Relaxed point defects in SrHfO3 (I4/mcm)

Each is one defect in a periodic cell, named by the atoms that it adds and removes. Nearby atoms may have rearranged, and its site needn't be the most stable one. Unless it was free, the lattice is the bulk crystal's, which may come from another functional.

V in place of one Hf atom (Hf11O36Sr12V, charge -3, atomic moments summing to 1.9 μB), loosely relaxed in r2SCAN:
60
Lattice="2.8712 -8.6136 -4.1476 8.6136 -2.8712 4.1476 -2.8712 -8.6136 4.1476" pbc="T T T"
V 2.87 -8.614 -4.146
Sr 2.852 -11.364 -2.168
Sr 5.604 -8.635 -2.158
O 2.881 -8.612 -2.027
O 1.745 -4.615 -0.051
O 1.724 -15.99 -0.009
Hf 2.877 -14.345 -0.011
O 1.129 -13.205 0.022
O 6.853 -13.239 0.003
O 3.987 -12.581 -0.015
Hf 5.732 -11.489 -0.002
O 7.462 -10.361 0.01
O 1.732 -10.349 -0.003
O 4.606 -9.74 0.016
Hf 2.859 -8.609 0
Hf 8.598 -8.609 -0.001
O 1.126 -7.484 0.02
O 6.834 -7.502 -0.025
O 3.994 -6.858 -0.016
Hf 0.004 -5.747 0.001
Hf 5.741 -5.743 0.002
Hf 2.884 -2.878 0.005
O 1.232 -1.716 0.004
Sr -0.007 -14.468 1.975
Sr 8.732 -11.47 2.002
O 5.762 -17.211 2.076
Sr 5.75 -14.359 2.086
O 8.586 -14.372 2.089
O 2.903 -14.319 2.077
O 0.041 -11.459 2.077
Sr 2.869 -11.485 2.076
O 5.707 -11.496 2.068
Sr -0.121 -8.631 2.149
O 2.908 -8.601 2.085
Sr 5.742 -8.615 2.077
O 8.569 -8.642 2.075
O 5.707 -5.783 2.075
O 0.029 -5.724 2.063
Sr 2.861 -5.742 2.065
O 2.847 -2.889 2.075
Sr 8.618 -5.63 2.176
O 7.379 -18.383 4.148
O 7.485 -12.616 4.133
O 4.006 -10.36 4.135
O 1.15 -9.739 4.141
O 1.757 -6.861 4.149
O 7.483 -6.894 4.13
O 6.867 -15.485 4.201
Hf 8.607 -14.353 4.151
O 4.617 -13.241 4.166
O 1.777 -12.597 4.177
Hf 5.753 -11.49 4.153
O 6.88 -9.75 4.158
Hf 2.88 -8.611 4.155
O 4.625 -7.518 4.171
Hf 5.734 -5.754 4.163
O 6.887 -4.109 4.159
O 5.73 -11.489 6.179
Sr 3.007 -11.464 6.31
Sr 5.759 -8.736 6.321

V in place of one Hf atom (Hf11O36Sr12V, charge -2, atomic moments summing to 2.7 μB), loosely relaxed in r2SCAN:
60
Lattice="2.8712 -8.6136 -4.1476 8.6136 -2.8712 4.1476 -2.8712 -8.6136 4.1476" pbc="T T T"
V 2.87 -8.614 -4.145
Sr 2.85 -11.36 -2.163
Sr 5.617 -8.629 -2.161
O 2.861 -8.607 -2.02
O 1.724 -15.989 0.001
Hf 2.875 -14.346 -0.012
O 1.133 -13.205 0.036
O 6.863 -13.234 0.025
O 3.994 -12.587 -0.021
Hf 5.734 -11.486 -0.002
O 7.458 -10.353 0.019
O 1.731 -10.349 0.011
O 4.603 -9.749 0.001
Hf 2.858 -8.61 -0.003
Hf 8.601 -8.606 0.001
O 1.127 -7.48 0.039
O 6.835 -7.494 -0.003
O 3.998 -6.863 -0.016
Hf 0.002 -5.747 0
Hf 5.741 -5.743 0.002
O 1.743 -4.616 -0.029
Hf 2.882 -2.88 0.003
O 1.241 -1.718 0.019
Sr -0.007 -14.47 1.98
Sr 8.727 -11.472 1.994
O 5.734 -17.202 2.074
Sr 5.746 -14.357 2.09
O 8.615 -14.378 2.086
O 2.925 -14.333 2.076
O 0.012 -11.461 2.072
Sr 2.876 -11.478 2.075
O 5.686 -11.485 2.065
O 2.926 -8.612 2.087
Sr 5.735 -8.622 2.078
O 8.599 -8.639 2.08
O 5.687 -5.767 2.076
O -0.002 -5.72 2.066
Sr 2.866 -5.743 2.061
O 2.875 -2.898 2.079
Sr -0.117 -8.628 2.158
Sr 8.619 -5.629 2.172
O 7.371 -18.381 4.134
O 7.484 -12.62 4.113
O 6.881 -9.75 4.143
O 1.153 -9.746 4.132
O 1.749 -6.865 4.127
O 7.478 -6.894 4.115
O 6.868 -15.483 4.18
Hf 8.609 -14.352 4.152
O 4.613 -13.236 4.167
O 1.777 -12.606 4.156
Hf 5.754 -11.49 4.155
O 4.008 -10.35 4.15
Hf 2.878 -8.613 4.154
O 4.618 -7.512 4.176
Hf 5.737 -5.754 4.164
O 6.888 -4.111 4.15
O 5.749 -11.493 6.172
Sr 2.994 -11.47 6.313
Sr 5.761 -8.74 6.314

V in place of one Hf atom (Hf11O36Sr12V, atomic moments summing to 0.9 μB), loosely relaxed in r2SCAN:
60
Lattice="2.8712 -8.6136 -4.1476 8.6136 -2.8712 4.1476 -2.8712 -8.6136 4.1476" pbc="T T T"
Sr 2.867 -11.414 -2.122
O 2.902 -8.655 -2.109
Sr 5.646 -8.615 -2.119
Sr 2.865 -5.809 -2.118
O 1.617 -16.038 0.002
Hf 2.858 -14.358 0.001
O 1.142 -13.207 0.028
O 6.904 -13.192 -0.02
O 4.018 -12.64 -0.015
Hf -0.001 -11.482 0.007
Hf 5.731 -11.477 0.001
O 7.487 -10.373 0.011
O 1.729 -10.34 -0.005
O 4.61 -9.743 0.036
Hf 2.873 -8.617 -0.011
Hf 8.582 -8.627 0
O 1.159 -7.463 -0.012
O 6.894 -7.49 -0.006
O 4.01 -6.876 -0.023
Hf 5.741 -5.744 0.002
O 1.688 -4.531 0.007
O 1.126 -1.538 -0.044
Sr 8.678 -11.495 2.038
O 5.804 -17.293 2.084
Sr 5.752 -14.361 2.072
O 2.882 -14.348 2.081
O 8.618 -14.324 2.078
Sr 2.884 -11.485 2.058
O 5.722 -11.502 2.082
O -0.024 -11.448 2.089
O 8.635 -8.651 2.064
Sr -0.065 -8.605 2.113
O 2.892 -8.596 2.071
Sr 5.728 -8.615 2.095
O -0.003 -5.77 2.075
O 5.727 -5.754 2.072
Sr 2.857 -5.74 2.078
Sr 8.616 -5.681 2.119
O 2.807 -2.806 2.068
O 6.924 -15.568 4.144
O 4.003 -10.356 4.118
O 1.125 -9.727 4.141
Hf 8.612 -8.617 4.144
O 7.471 -6.891 4.125
O 6.994 -4.061 4.145
V 8.611 -2.873 4.146
O 7.485 -18.561 4.196
O 4.602 -13.223 4.175
O 1.718 -12.608 4.161
O 7.454 -12.635 4.168
Hf 0.03 -11.473 4.151
Hf 5.738 -11.483 4.161
O 6.882 -9.76 4.161
Hf 2.88 -8.623 4.15
O 4.594 -7.459 4.171
O 1.709 -6.906 4.174
Hf 5.753 -5.743 4.15
Sr 2.961 -11.486 6.267
O 5.708 -11.446 6.263
Sr 5.745 -8.685 6.274

V in place of one Hf atom (Hf11O36Sr12V, charge +2, atomic moments summing to 0.9 μB), relaxed in r2SCAN:
60
Lattice="2.8712 -8.6136 -4.1476 8.6136 -2.8712 4.1476 -2.8712 -8.6136 4.1476" pbc="T T T"
O 2.886 -8.636 -2.192
Sr 2.872 -11.42 -2.114
Sr 5.675 -8.613 -2.119
O 1.183 -7.439 -0.064
O 1.525 -16.075 0.01
Hf 2.865 -14.34 0
O 1.157 -13.196 -0.007
O 6.941 -13.163 -0.048
O 4.03 -12.67 -0.021
Hf 5.74 -11.478 -0.011
O 1.719 -10.316 -0.019
O 7.463 -10.35 0.01
O 4.581 -9.764 0.007
Hf 2.871 -8.609 0.003
Hf 8.586 -8.626 -0.003
O 6.913 -7.47 -0.03
O 4.027 -6.898 -0.035
Hf 5.743 -5.742 0.003
O 1.666 -4.519 0.035
O 1.15 -1.512 -0.033
Sr -0.009 -14.378 2.048
Sr 8.654 -11.496 2.037
O 5.809 -17.306 2.084
O 2.857 -14.345 2.074
Sr 5.751 -14.35 2.073
O 8.615 -14.263 2.067
O -0.004 -11.479 2.083
Sr 2.867 -11.493 2.064
O 5.739 -11.506 2.091
Sr -0.033 -8.604 2.112
O 2.873 -8.593 2.06
Sr 5.739 -8.606 2.084
O 8.609 -8.619 2.071
O 0.001 -5.833 2.085
Sr 2.857 -5.753 2.076
O 5.761 -5.751 2.08
Sr 8.626 -5.735 2.096
Sr 5.795 -2.871 2.115
O 2.803 -2.795 2.068
O 6.944 -15.581 4.116
Hf 8.615 -14.349 4.144
Hf 5.742 -11.49 4.137
O 4.03 -10.339 4.145
O 1.15 -9.754 4.142
O 7.092 -4.016 4.146
O 7.46 -18.583 4.196
O 4.589 -13.201 4.194
O 7.428 -12.657 4.221
O 1.699 -12.63 4.183
Hf 0.026 -11.478 4.153
O 6.889 -9.78 4.178
Hf 2.872 -8.624 4.161
Hf 8.606 -8.62 4.155
O 4.583 -7.432 4.174
O 1.672 -6.939 4.199
O 7.458 -6.898 4.16
Hf 5.742 -5.765 4.153
Sr 5.739 -8.677 6.271
O 5.724 -11.457 6.36
V 5.737 -11.491 8.281

Y in place of one Hf atom (Hf11O36Sr12Y, charge -1), loosely relaxed in r2SCAN:
60
Lattice="2.8712 -8.6136 -4.1476 8.6136 -2.8712 4.1476 -2.8712 -8.6136 4.1476" pbc="T T T"
Y 2.871 -8.612 -4.145
Sr 2.848 -11.494 -2.051
Sr 2.875 -5.758 -2.074
O 2.788 -8.544 -1.967
O 1.888 -16.086 0.007
Hf 2.887 -14.353 0.001
O 6.837 -13.254 0.021
O 1.144 -13.215 0.012
O 4.005 -12.594 -0.005
Hf 5.749 -11.49 -0.009
O 1.719 -10.35 0.044
O 7.47 -10.331 0.014
O 4.596 -9.762 -0.028
Hf 2.864 -8.61 0.028
O 6.857 -7.47 0.019
O 4.016 -6.883 0.03
Hf 0.009 -5.74 0.005
Hf 5.742 -5.743 0.003
O 1.769 -4.658 -0.012
Hf 2.868 -2.894 0.006
O 1.124 -7.473 0.094
O 1.142 -1.884 0.071
O 5.723 -11.47 2.044
Sr 2.885 -17.227 2.079
O 5.663 -17.181 2.076
O 2.89 -14.352 2.076
Sr 5.737 -14.353 2.078
O 8.629 -14.414 2.078
O -0.027 -11.486 2.071
Sr 2.879 -11.482 2.088
Sr 8.629 -11.466 2.077
Sr -0.018 -8.633 2.073
O 2.891 -8.63 2.109
Sr 5.732 -8.618 2.064
O 8.64 -8.615 2.081
O -0.019 -5.684 2.075
Sr 2.873 -5.748 2.073
O 5.72 -5.747 2.076
Sr 8.611 -5.728 2.082
O 2.946 -2.917 2.076
Sr 5.731 -2.867 2.079
O 7.465 -18.219 4.071
Hf 5.745 -17.204 4.148
Hf 8.603 -14.361 4.146
O 4.596 -13.217 4.123
O 1.752 -12.632 4.129
O 7.488 -12.626 4.061
Hf 5.747 -11.489 4.124
O 1.14 -9.768 4.137
O 6.893 -9.75 4.107
O 7.467 -6.885 4.14
O 1.775 -6.844 4.131
O 6.726 -4.015 4.146
O 6.843 -15.441 4.163
O 4.014 -10.338 4.18
Hf 2.862 -8.609 4.161
O 4.606 -7.506 4.158
Hf 5.725 -5.747 4.151
O 5.823 -11.554 6.119
Sr 5.764 -8.608 6.202

Y in place of one Hf atom (Hf11O36Sr12Y, charge +1), loosely relaxed in r2SCAN:
60
Lattice="2.8712 -8.6136 -4.1476 8.6136 -2.8712 4.1476 -2.8712 -8.6136 4.1476" pbc="T T T"
O 3.936 -9.96 -2.881
O 3.063 -9.013 -2.076
Sr 2.62 -11.715 -1.925
O 1.24 -7.428 -0.279
O 1.865 -16.102 -0.079
O 4.067 -12.646 -0.089
O 3.995 -6.902 -0.124
Hf 2.896 -14.406 -0.014
O 1.197 -13.135 0.018
Hf 5.767 -11.483 -0.041
O 7.486 -10.325 0.015
O 6.885 -7.441 -0.025
O 6.875 -13.237 0.051
O 1.672 -10.295 0.146
O 4.611 -9.769 0.082
Hf 2.907 -8.637 0.078
O 1.656 -4.456 0.057
Sr 0.012 -8.594 1.949
O 2.874 -14.35 2.034
Sr 2.989 -11.552 1.998
O 5.759 -11.512 2.022
Sr 8.533 -11.537 2.004
O 0.059 -5.793 2.033
O 5.655 -5.75 2.023
Sr 5.743 -2.913 2.048
O 5.753 -17.317 2.055
Sr 2.962 -17.181 2.056
O 8.641 -14.4 2.081
Sr 5.755 -14.323 2.056
Sr -0.031 -14.235 2.105
O -0.308 -11.37 2.127
Sr 5.782 -8.615 2.091
O 2.834 -8.486 2.055
O 8.543 -8.482 2.051
Sr 2.856 -5.73 2.129
O 3.17 -2.963 2.055
O 1.7 -12.626 3.956
O 7.472 -12.618 4.001
Hf 5.738 -17.223 4.133
O 6.854 -15.469 4.094
Hf 2.859 -14.399 4.094
O 4.537 -13.199 4.076
Hf 5.739 -11.492 4.087
O 4.007 -10.348 4.082
O 1.077 -9.725 4.072
Hf 2.863 -8.616 4.142
Hf 8.617 -8.606 4.104
O 4.585 -7.504 4.141
O 7.425 -6.922 4.135
Hf 5.715 -5.748 4.126
O 6.781 -4.047 4.086
Hf 8.55 -14.324 4.175
Hf 0.126 -11.527 4.172
O 6.917 -9.776 4.156
O 1.777 -6.869 4.206
O 7.496 -18.203 4.256
Sr 5.624 -14.42 6.08
O 5.845 -11.715 6.093
Sr 5.739 -8.52 6.191
Y 5.704 -11.407 8.188

Mn in place of one Hf atom (Hf11MnO36Sr12, charge +3, atomic moments summing to 2 μB), loosely relaxed in r2SCAN:
60
Lattice="2.8712 -8.6136 -4.1476 8.6136 -2.8712 4.1476 -2.8712 -8.6136 4.1476" pbc="T T T"
O 2.903 -8.657 -2.201
Sr 2.872 -11.428 -2.094
Sr 5.674 -8.628 -2.119
Sr 2.858 -5.745 -2.083
O 6.955 -13.149 -0.087
O 1.204 -7.422 -0.072
O 4.03 -6.896 -0.057
O 1.508 -16.055 0.015
Hf 2.867 -14.335 0.007
O 1.175 -13.169 -0.017
O 4.044 -12.679 -0.041
Hf 5.745 -11.477 -0.013
Mn 11.479 -11.488 0.001
O 1.711 -10.296 -0.022
O 7.481 -10.349 0.027
O 4.583 -9.775 0.044
Hf 2.883 -8.602 0.017
Hf 8.563 -8.602 -0.004
O 6.923 -7.465 -0.049
Hf -0.005 -5.755 0.013
Hf 5.741 -5.743 0.002
O 1.158 -1.448 -0.044
O 1.646 -4.492 0.071
Sr 2.883 -11.489 2.039
O 5.809 -17.353 2.088
O 2.844 -14.314 2.077
Sr 5.761 -14.326 2.06
O 8.611 -14.244 2.059
O -0.019 -11.495 2.083
O 5.743 -11.549 2.09
Sr 8.64 -11.5 2.061
Sr -0.027 -8.6 2.091
O 2.87 -8.551 2.063
Sr 5.729 -8.61 2.112
O 8.63 -8.602 2.069
O -0.001 -5.856 2.093
Sr 2.85 -5.775 2.09
O 5.768 -5.787 2.075
Sr 8.624 -5.74 2.088
O 2.804 -2.747 2.064
O 6.966 -15.607 4.082
Hf 8.616 -14.344 4.138
Hf 5.729 -11.497 4.134
O 4.029 -10.325 4.107
O 1.134 -9.751 4.125
Hf 5.744 -5.765 4.145
O 7.101 -4.043 4.135
O 7.454 -18.65 4.199
O 4.582 -13.203 4.21
O 7.408 -12.676 4.225
O 1.689 -12.635 4.199
Hf 0.049 -11.496 4.157
O 6.9 -9.802 4.175
Hf 2.867 -8.623 4.165
O 4.569 -7.421 4.193
O 1.656 -6.951 4.238
O 7.437 -6.929 4.17
Sr 5.739 -8.672 6.247
Sr 2.936 -11.472 6.269
O 5.707 -11.442 6.357

Mn in place of one Hf atom (Hf11MnO36Sr12, charge +1, atomic moments summing to 3.7 μB), relaxed in r2SCAN:
60
Lattice="2.8712 -8.6136 -4.1476 8.6136 -2.8712 4.1476 -2.8712 -8.6136 4.1476" pbc="T T T"
Mn 2.87 -8.615 -4.146
O 2.907 -8.655 -2.167
Sr 2.878 -11.396 -2.125
Sr 5.644 -8.618 -2.11
Sr 2.852 -5.793 -2.098
O 1.167 -7.446 -0.052
O 1.171 -1.513 -0.058
O 1.518 -16.056 0.003
Hf 2.87 -14.325 -0.001
O 1.146 -13.214 -0.004
O 6.939 -13.174 -0.039
O 4.024 -12.653 -0.015
Hf 0.008 -11.482 0.001
Hf 5.746 -11.474 -0.001
O 7.476 -10.355 0.007
O 1.731 -10.334 -0.018
O 4.595 -9.759 0.031
Hf 2.871 -8.611 -0.017
Hf 8.574 -8.617 0
O 6.895 -7.484 -0.037
O 4.016 -6.883 -0.029
Hf 5.741 -5.743 0.002
O 1.672 -4.517 0.02
O 5.809 -17.292 2.079
O 2.857 -14.342 2.074
Sr 5.754 -14.343 2.081
O 8.61 -14.286 2.069
O 0.012 -11.482 2.082
Sr 2.877 -11.481 2.067
O 5.742 -11.514 2.097
Sr 8.67 -11.493 2.052
Sr -0.059 -8.607 2.099
O 2.87 -8.585 2.055
Sr 5.733 -8.619 2.085
O 8.6 -8.618 2.07
O 0.002 -5.812 2.083
Sr 2.856 -5.758 2.07
O 5.755 -5.758 2.079
O 2.802 -2.807 2.073
O 6.94 -15.583 4.132
O 4.017 -10.341 4.121
O 1.136 -9.744 4.145
O 7.092 -4.043 4.149
O 7.441 -18.587 4.21
O 4.595 -13.217 4.181
O 7.444 -12.653 4.205
O 1.716 -12.615 4.19
Hf 0.037 -11.483 4.151
Hf 5.741 -11.488 4.169
O 6.881 -9.766 4.171
Hf 2.865 -8.625 4.153
Hf 8.604 -8.617 4.151
O 4.588 -7.446 4.168
O 1.672 -6.926 4.191
O 7.465 -6.886 4.155
Hf 5.741 -5.775 4.153
Sr 5.76 -14.306 6.251
Sr 2.967 -11.481 6.262
O 5.704 -11.445 6.32
Sr 5.733 -8.703 6.276

Mn in place of one Hf atom (Hf11MnO36Sr12, charge -1, atomic moments summing to 3.9 μB), relaxed in r2SCAN:
60
Lattice="2.8712 -8.6136 -4.1476 8.6136 -2.8712 4.1476 -2.8712 -8.6136 4.1476" pbc="T T T"
Mn 2.87 -8.614 -4.145
Sr 2.861 -11.37 -2.127
Sr 5.615 -8.634 -2.127
Sr 2.869 -5.852 -2.123
O 2.857 -8.594 -1.982
O 1.603 -16.058 0
Hf 2.836 -14.366 -0.004
O 1.125 -13.217 0.043
O 6.918 -13.196 -0.005
O 4.009 -12.661 -0.018
Hf 0 -11.482 0.003
Hf 5.738 -11.483 -0.006
O 7.465 -10.353 -0.001
O 4.6 -9.762 0.012
Hf 2.859 -8.615 0.027
Hf 8.616 -8.63 0.001
O 6.886 -7.489 0.003
Hf 5.741 -5.743 0.002
O 1.712 -4.577 0.015
O 1.18 -1.609 0.018
O 1.735 -10.359 0.051
O 1.132 -7.472 0.073
O 4.014 -6.875 0.056
O 5.684 -11.481 2.042
Sr 8.729 -11.465 2.018
O 5.789 -17.242 2.082
O 2.841 -14.395 2.076
Sr 5.758 -14.359 2.066
O 8.679 -14.336 2.073
Sr 2.886 -11.488 2.083
O -0.057 -11.434 2.079
O 8.668 -8.666 2.073
Sr -0.118 -8.635 2.133
O 2.929 -8.617 2.111
Sr 5.725 -8.612 2.07
O -0.066 -5.762 2.079
Sr 2.853 -5.741 2.085
O 5.771 -5.705 2.075
O 2.821 -2.858 2.07
O 7.432 -18.491 4.135
O 6.899 -15.523 4.136
O 4.597 -13.225 4.096
O 1.726 -12.611 4.149
O 7.479 -12.627 4.079
Hf 5.752 -11.484 4.126
O 4.011 -10.338 4.14
O 6.877 -9.74 4.103
Hf 8.612 -8.617 4.149
O 7.486 -6.882 4.109
Hf -0.005 -11.471 4.151
O 1.146 -9.747 4.152
Hf 2.874 -8.617 4.159
O 4.603 -7.438 4.172
O 1.693 -6.903 4.156
Hf 5.776 -5.733 4.156
O 7.009 -4.041 4.151
O 5.753 -11.507 6.135
Sr 5.743 -14.246 6.275
Sr 2.997 -11.465 6.279
Sr 5.749 -8.73 6.279

Mn in place of one Hf atom (Hf11MnO36Sr12, charge -3, atomic moments summing to 4.1 μB), loosely relaxed in r2SCAN:
60
Lattice="2.8712 -8.6136 -4.1476 8.6136 -2.8712 4.1476 -2.8712 -8.6136 4.1476" pbc="T T T"
Mn 2.87 -8.614 -4.145
Sr 5.62 -8.634 -2.161
Sr 2.838 -11.387 -2.143
O 2.843 -8.555 -2.008
O 1.784 -16.018 -0.023
Hf 2.879 -14.346 -0.009
O 6.841 -13.251 0.038
O 1.127 -13.211 0.046
O 3.989 -12.576 -0.029
Hf 5.739 -11.489 -0.004
O 7.47 -10.359 0.04
O 1.725 -10.347 0.013
O 4.608 -9.743 -0.029
Hf 2.864 -8.608 0.01
Hf 8.598 -8.604 0.002
O 6.829 -7.501 0.018
O 3.993 -6.858 0.01
Hf 0.01 -5.741 0.001
Hf 5.741 -5.743 0.002
O 1.767 -4.638 -0.031
Hf 2.884 -2.883 0.002
O 1.12 -7.49 0.081
O 1.201 -1.778 0.067
Sr -0.009 -14.466 1.984
Sr 8.732 -11.464 2.025
O 5.677 -17.193 2.078
O 2.913 -14.353 2.076
Sr 5.741 -14.362 2.078
O 8.619 -14.415 2.089
Sr 2.876 -11.478 2.078
O 5.662 -11.467 2.059
O -0.02 -11.445 2.075
O 8.63 -8.656 2.077
Sr -0.121 -8.637 2.127
O 2.951 -8.631 2.093
Sr 5.735 -8.622 2.075
O -0.006 -5.683 2.063
Sr 2.871 -5.738 2.073
O 5.698 -5.748 2.076
O 2.933 -2.907 2.074
Sr 8.621 -5.633 2.168
O 7.411 -18.321 4.085
O 4.617 -13.241 4.141
O 1.782 -12.599 4.135
O 7.491 -12.61 4.071
Hf 5.748 -11.492 4.142
O 6.886 -9.752 4.141
O 1.141 -9.74 4.111
O 7.484 -6.888 4.106
O 1.77 -6.849 4.114
O 6.845 -15.462 4.183
Hf 8.601 -14.359 4.151
O 4.004 -10.357 4.18
Hf 2.872 -8.611 4.156
O 4.622 -7.523 4.184
Hf 5.733 -5.754 4.161
O 6.827 -4.081 4.174
O 5.768 -11.545 6.16
Sr 2.991 -11.465 6.313
Sr 5.774 -8.712 6.295

Mn in place of one Hf atom (Hf11MnO36Sr12, charge -2, atomic moments summing to 4.8 μB), relaxed in r2SCAN:
60
Lattice="2.8712 -8.6136 -4.1476 8.6136 -2.8712 4.1476 -2.8712 -8.6136 4.1476" pbc="T T T"
Mn 2.87 -8.613 -4.145
Sr 5.635 -8.625 -2.154
Sr 2.864 -5.853 -2.157
Sr 2.842 -11.382 -2.139
O 2.835 -8.565 -2
O 1.785 -16.017 -0.009
Hf 2.877 -14.345 -0.009
O 1.131 -13.212 0.048
O 6.85 -13.247 0.044
O 3.993 -12.581 -0.027
Hf 5.739 -11.488 -0.002
O 7.467 -10.354 0.032
O 1.726 -10.348 0.018
O 4.605 -9.752 -0.026
Hf 2.861 -8.608 0.007
Hf 8.602 -8.602 0.003
O 6.831 -7.494 0.016
O 3.998 -6.863 0.008
Hf 0.007 -5.742 0
Hf 5.741 -5.743 0.002
O 1.763 -4.639 -0.029
Hf 2.88 -2.884 0.002
O 1.121 -7.484 0.086
O 1.209 -1.781 0.063
Sr 8.723 -11.467 2.015
O 5.682 -17.185 2.074
Sr 5.743 -14.359 2.085
O 8.63 -14.414 2.085
O 2.922 -14.348 2.075
Sr 2.879 -11.476 2.078
O 5.665 -11.469 2.057
O -0.016 -11.446 2.069
O 8.628 -8.653 2.083
Sr -0.112 -8.633 2.136
O 2.947 -8.63 2.094
Sr 5.732 -8.624 2.075
O 5.689 -5.752 2.077
O -0.018 -5.685 2.067
Sr 2.868 -5.741 2.067
O 2.929 -2.914 2.077
Sr 8.618 -5.633 2.161
Sr 5.847 -2.861 2.158
O 7.402 -18.319 4.09
O 4.613 -13.237 4.144
O 1.78 -12.606 4.136
O 7.491 -12.616 4.066
Hf 5.75 -11.491 4.145
O 6.885 -9.751 4.134
O 1.145 -9.746 4.12
O 1.762 -6.852 4.108
O 7.48 -6.887 4.104
O 6.849 -15.46 4.18
Hf 8.605 -14.358 4.152
O 4.007 -10.348 4.178
Hf 2.872 -8.611 4.154
O 4.618 -7.519 4.18
Hf 5.734 -5.754 4.162
O 6.827 -4.082 4.161
O 5.776 -11.535 6.152
Sr 5.769 -8.718 6.291

Mn in place of one Hf atom (Hf11MnO36Sr12, atomic moments summing to 2.9 μB), loosely relaxed in r2SCAN:
60
Lattice="2.8712 -8.6136 -4.1476 8.6136 -2.8712 4.1476 -2.8712 -8.6136 4.1476" pbc="T T T"
Mn 2.87 -8.614 -4.146
Sr 2.874 -11.38 -2.152
O 2.894 -8.638 -2.164
Sr 5.64 -8.627 -2.134
Sr 2.862 -5.807 -2.128
O 1.563 -16.059 0.009
Hf 2.849 -14.357 -0.004
O 1.145 -13.199 -0.001
O 6.923 -13.178 -0.036
O 4.015 -12.663 -0.015
Hf 0.002 -11.475 0
Hf 5.729 -11.48 -0.004
O 1.733 -10.334 -0.016
O 7.451 -10.349 0.006
O 4.586 -9.758 0.024
Hf 2.864 -8.612 -0.014
Hf 8.602 -8.634 -0.002
O 1.163 -7.459 -0.048
O 6.899 -7.484 -0.037
O 4.017 -6.887 -0.027
Hf 5.741 -5.743 0.002
O 1.684 -4.541 0.018
O 1.171 -1.555 -0.039
Sr 8.694 -11.481 2.006
O 5.811 -17.283 2.077
Sr 5.754 -14.35 2.075
O 2.863 -14.337 2.076
O 8.608 -14.277 2.072
O 0.016 -11.477 2.081
Sr 2.87 -11.491 2.069
O 5.732 -11.507 2.095
Sr -0.083 -8.618 2.145
O 2.881 -8.591 2.057
Sr 5.741 -8.609 2.083
O 8.596 -8.623 2.071
O 0.005 -5.82 2.08
O 5.749 -5.763 2.076
Sr 2.858 -5.75 2.076
Sr 8.621 -5.678 2.132
O 2.799 -2.816 2.075
O 6.928 -15.559 4.134
O 4.026 -10.341 4.128
O 1.16 -9.75 4.146
O 7.049 -4.04 4.143
O 7.441 -18.545 4.191
O 4.595 -13.212 4.179
O 1.712 -12.615 4.19
O 7.449 -12.641 4.201
Hf 0.009 -11.466 4.153
Hf 5.748 -11.488 4.166
O 6.878 -9.765 4.17
Hf 2.882 -8.619 4.156
Hf 8.609 -8.624 4.152
O 4.597 -7.436 4.168
O 1.689 -6.922 4.188
O 7.467 -6.9 4.152
Hf 5.762 -5.743 4.156
Sr 2.97 -11.472 6.286
O 5.717 -11.462 6.317
Sr 5.736 -8.72 6.304

Mn in place of one Hf atom (Hf11MnO36Sr12, charge +2, atomic moments summing to 1.1 μB), loosely relaxed in r2SCAN:
60
Lattice="2.8712 -8.6136 -4.1476 8.6136 -2.8712 4.1476 -2.8712 -8.6136 4.1476" pbc="T T T"
O 2.871 -8.623 -2.183
Sr 2.869 -11.411 -2.119
Sr 2.862 -5.757 -2.079
O 6.965 -13.142 -0.071
O 6.916 -7.466 -0.073
O 1.163 -7.447 -0.056
O 1.483 -16.036 -0.024
Hf 2.883 -14.315 -0.006
O 1.152 -13.192 0.004
O 4.041 -12.667 -0.021
Hf 5.753 -11.461 -0.014
O 1.721 -10.318 0.018
O 7.455 -10.333 0.031
O 4.577 -9.761 -0.027
Hf 2.877 -8.601 -0.009
Hf 8.582 -8.613 -0.01
O 4.024 -6.89 -0.034
O 1.682 -4.521 0.01
O 1.176 -1.491 0.026
Sr 2.78 -17.212 1.996
Sr 8.672 -11.483 2.039
O 5.849 -17.35 2.08
O 2.831 -14.328 2.063
Sr 5.752 -14.324 2.081
O 8.643 -14.253 2.055
Sr 2.887 -11.479 2.065
O 5.71 -11.504 2.079
O -0.083 -11.429 2.078
Sr -0.03 -8.611 2.062
O 2.903 -8.553 2.054
Sr 5.734 -8.599 2.067
O 8.644 -8.615 2.056
O 0.013 -5.804 2.074
O 5.772 -5.778 2.065
Sr 2.855 -5.747 2.054
O 2.815 -2.794 2.06
O 6.939 -15.566 4.097
Hf 2.874 -14.351 4.137
Hf 8.608 -14.334 4.13
Hf 0.032 -11.47 4.145
Hf 5.743 -11.472 4.137
O 4.029 -10.332 4.119
O 1.166 -9.756 4.11
Hf 2.876 -8.626 4.146
Hf 8.613 -8.604 4.145
O 7.477 -6.869 4.14
Hf 5.736 -5.771 4.142
O 7.127 -4.028 4.096
O 7.446 -18.589 4.187
O 4.586 -13.189 4.173
O 1.697 -12.623 4.161
O 7.449 -12.627 4.154
O 6.883 -9.748 4.154
O 4.588 -7.424 4.176
O 1.649 -6.952 4.228
Sr 5.759 -14.305 6.23
Sr 2.938 -11.474 6.244
O 5.751 -11.462 6.327
Sr 5.743 -8.681 6.275
Mn 5.742 -11.48 8.246
